Relaxed point defects in MgCd3O4 (P-43m)

Each is one defect in a periodic cell, named by the atoms that it adds and removes. Nearby atoms may have rearranged, and its site needn't be the most stable one. Unless it was free, the lattice is the bulk crystal's, which may come from another functional.

One interstitial Cl atom (Cd24ClMg8O32, charge -1), loosely relaxed in r2SCAN:
65
Lattice="9.8754 0 0 0 9.8754 0 0 0 9.8754" pbc="T T T"
Mg 9.814 0.004 0.043
Cd 2.446 2.287 0.024
Mg 0.036 4.998 0.004
O 4.746 7.932 0.231
O 6.184 1.145 1.051
O 3.782 3.675 1.125
O 8.73 3.931 1.13
O 6.152 5.839 1.141
O 1.22 6.138 1.111
O 8.666 8.677 1.112
O 0.836 1.298 1.22
Cl 3.415 9.788 1.432
Cd 4.979 7.375 2.313
Cd 2.513 4.903 2.405
Cd 9.867 7.396 2.418
Cd 4.887 2.295 2.464
Cd 7.404 9.862 2.459
Cd 9.695 2.674 2.562
Cd 7.398 4.923 2.573
Cd 1.822 0.552 3.071
O 3.805 6.126 3.715
O 5.98 8.764 3.746
O 8.732 1.132 3.835
O 5.983 3.753 3.774
O 1.109 3.924 3.823
O 8.702 6.147 3.82
O 0.989 8.665 3.926
O 3.688 1.278 4.045
Cd 7.393 2.547 4.905
Mg 4.916 4.986 4.889
Cd 2.492 7.396 4.925
Cd 7.306 7.459 4.935
Mg 4.87 0.001 4.963
Mg 9.845 5.057 4.963
Mg 9.765 9.835 5.038
Cd 2.371 2.653 5.097
O 6.061 1.2 5.97
O 1.084 1.134 6.075
O 8.74 3.847 6.057
O 3.788 3.921 6.07
O 6.047 6.083 6.057
O 1.105 6.15 6.108
O 3.801 8.682 6.116
O 8.705 8.662 6.095
Cd 7.556 0.246 7.223
Cd 4.936 2.537 7.314
Cd 0.016 2.551 7.411
Cd 2.364 4.929 7.407
Cd 7.395 5.003 7.403
Cd 2.46 9.857 7.394
Cd 4.961 7.387 7.549
Cd 9.862 7.461 7.502
O 6.384 8.839 8.391
O 3.875 1.143 8.6
O 3.79 5.875 8.646
O 8.804 1.199 8.722
O 6.115 3.768 8.679
O 1.149 3.764 8.809
O 8.728 6.091 8.755
O 1.177 8.766 8.826
Mg 5.185 9.833 9.618
Cd 2.637 7.403 9.833
Cd 7.214 7.383 9.84
Cd 7.483 2.544 9.866
Mg 4.931 4.836 9.86

One interstitial Cl atom (Cd24ClMg8O32, atomic moments summing to 0.9 μB), relaxed in r2SCAN:
65
Lattice="9.8754 0 0 0 9.8754 0 0 0 9.8754" pbc="T T T"
Mg 4.892 0.024 0.028
Cd 2.455 2.468 0.059
O 0.872 1.141 0.88
O 3.746 8.646 1.046
O 6.063 1.159 1.148
O 8.742 3.782 1.137
O 3.831 3.878 1.082
O 1.13 6.039 1.128
O 6.069 6.093 1.146
O 8.697 8.698 1.1
Cd 1.911 9.374 1.914
Cd 7.42 0.018 2.449
Cd 5.166 2.694 2.429
Cd 7.46 4.981 2.42
Cd 9.754 7.287 2.419
Cd 0.055 2.465 2.463
Cd 2.476 4.892 2.476
Cd 4.903 7.418 2.455
Cl 2.843 1.578 2.813
O 1.038 8.654 3.749
O 8.732 1.159 3.782
O 1.088 3.868 3.833
O 3.793 6.082 3.795
O 8.7 6.084 3.842
O 6.05 8.768 3.769
O 6.197 3.965 3.859
O 4.505 1.743 4.481
Mg 0.018 0.025 4.898
Cd 7.394 2.474 4.949
Cd 2.451 7.419 4.898
Cd 7.393 7.45 4.907
Mg 4.966 5.013 4.971
Mg 9.838 4.965 4.968
Cd 2.45 2.674 5.143
Mg 5.059 9.857 5.056
O 8.773 8.738 6.033
O 3.761 8.774 6.04
O 1.159 1.156 6.051
O 8.735 3.804 6.097
O 1.151 6.085 6.067
O 6.101 6.163 6.102
O 6.195 1.123 6.199
O 3.865 3.948 6.198
Cd 2.448 0.017 7.425
Cd 4.954 2.47 7.413
Cd 9.868 2.466 7.401
Cd 7.388 4.937 7.385
Cd 9.842 7.368 7.362
Cd 4.908 7.462 7.383
Cd 7.424 9.741 7.421
Cd 2.426 4.969 7.454
O 8.647 1.155 8.635
O 3.774 1.158 8.743
O 1.133 3.784 8.742
O 6.101 3.811 8.741
O 3.847 6.088 8.686
O 8.733 6.065 8.733
O 1.098 8.698 8.703
O 6.026 8.747 8.77
Mg 9.699 9.821 9.702
Mg 4.967 4.975 9.834
Cd 2.424 7.284 9.75
Cd 7.36 7.375 9.83
Cd 7.415 2.466 9.856
Mg 9.859 4.906 9.861

One interstitial Cl atom (Cd48ClMg16O64, charge +1), relaxed in r2SCAN:
129
Lattice="9.8754 9.8754 0 9.8754 0 -9.8754 0 9.8754 -9.8754" pbc="T T T"
O 10.998 11.065 -18.595
O 13.683 13.684 -18.605
O 15.951 15.963 -18.608
O 18.622 18.63 -18.611
Cd 9.875 7.442 -17.27
Cd 14.836 12.368 -17.277
Cd 17.281 14.839 -17.268
Cd 12.298 9.976 -17.195
O 15.98 13.677 -15.952
O 15.95 18.618 -15.962
O 11.006 8.755 -15.932
O 8.736 11.023 -15.94
O 13.724 11.016 -15.942
O 11.026 13.686 -15.939
O 13.684 15.949 -15.943
O 18.617 15.972 -15.945
Cd 12.337 12.306 -14.856
Cd 7.407 7.424 -14.817
Cd 12.334 7.427 -14.79
Mg 9.866 9.892 -14.79
Mg 14.852 14.817 -14.833
Mg 19.714 14.817 -14.792
O 13.761 13.578 -13.767
O 11.005 6.077 -13.683
O 8.738 8.744 -13.667
O 13.676 8.746 -13.67
O 6.078 11.025 -13.684
O 11.011 11.035 -13.655
O 15.984 10.952 -13.695
O 8.748 13.692 -13.666
O 18.582 13.677 -13.679
O 11.024 15.949 -13.714
O 15.95 15.973 -13.682
O 13.682 18.631 -13.698
Cd 12.357 14.672 -12.586
Cd 7.41 4.964 -12.362
Cd 4.937 7.441 -12.361
Cd 7.411 9.887 -12.354
Cd 14.866 12.288 -12.373
Cd 19.726 12.368 -12.354
Cd 9.84 17.177 -12.359
Cd 12.339 4.95 -12.347
Cd 9.885 7.417 -12.341
Cd 14.809 7.415 -12.333
Cd 12.353 9.884 -12.337
Cd 9.896 12.383 -12.326
O 13.869 15.678 -11.229
O 10.895 18.689 -11.158
O 16.064 13.561 -11.059
O 11.004 3.807 -11.024
O 8.74 6.085 -11.017
O 13.675 6.075 -11.012
O 6.065 8.753 -11.017
O 11.019 8.75 -11.011
O 15.944 8.753 -11.005
O 8.759 11.031 -11.033
O 13.673 11.041 -11.003
O 18.623 11.004 -11.034
O 3.813 11.062 -11.033
O 6.069 13.691 -11.017
O 11.05 13.799 -10.987
O 8.711 15.928 -10.968
Mg 9.85 0.047 -9.854
Cd 12.345 2.502 -9.878
Mg 5.116 4.816 -9.93
Mg 9.875 4.946 -9.882
Mg 14.815 4.947 -9.869
Cd 7.423 7.431 -9.896
Cd 12.344 7.408 -9.879
Cd 17.266 7.432 -9.86
Cl 2.468 8.624 -9.875
Mg 4.964 9.924 -9.898
Mg 9.883 9.891 -9.88
Mg 14.808 9.889 -9.87
Cd 7.345 12.29 -9.918
Cd 12.344 12.358 -9.878
Cd 12.347 15.934 -9.878
Cd 7.468 2.415 -9.841
Mg 9.698 14.694 -9.822
O 6.102 6.052 -8.785
O 13.638 13.799 -8.765
O 8.743 3.815 -8.737
O 11.014 6.077 -8.739
O 13.669 8.748 -8.742
O 8.741 8.757 -8.749
O 6.067 11.009 -8.72
O 11.015 11.045 -8.745
O 15.932 11.031 -8.718
O 8.623 13.56 -8.697
O 3.917 8.824 -8.59
O 10.822 15.684 -8.528
Cd 7.403 0.012 -7.398
Cd 9.858 2.503 -7.384
Cd 7.42 4.939 -7.406
Cd 12.349 4.95 -7.407
Cd 4.968 7.301 -7.399
Cd 9.875 7.416 -7.423
Cd 14.803 7.415 -7.411
Cd 7.38 9.847 -7.408
Cd 12.336 9.884 -7.418
Cd 9.818 12.288 -7.379
Cd 14.793 12.382 -7.426
Cd 2.453 4.796 -7.17
O 6.066 3.813 -6.084
O 8.739 6.082 -6.087
O 6.055 8.684 -6.096
O 11.01 8.746 -6.085
O 8.703 10.95 -6.056
O 13.679 11.031 -6.097
O 3.788 6.069 -6.041
O 10.926 13.578 -5.985
Mg 4.95 0.017 -4.961
Mg 9.865 4.942 -4.959
Cd 12.355 7.428 -4.97
Cd 2.476 2.428 -4.902
Cd 7.408 2.487 -4.938
Mg 4.947 4.94 -4.918
Cd 7.405 7.4 -4.944
Mg 4.956 9.843 -4.949
Mg 9.856 9.843 -4.927
Cd 7.405 12.326 -4.94
O 3.786 3.809 -3.814
O 6.073 6.084 -3.791
O 8.753 8.683 -3.786
O 10.965 11.016 -3.809
Cd 2.512 0.096 -2.559
Cd 4.952 2.502 -2.493
Cd 7.391 4.941 -2.473
Cd 7.431 9.846 -2.471
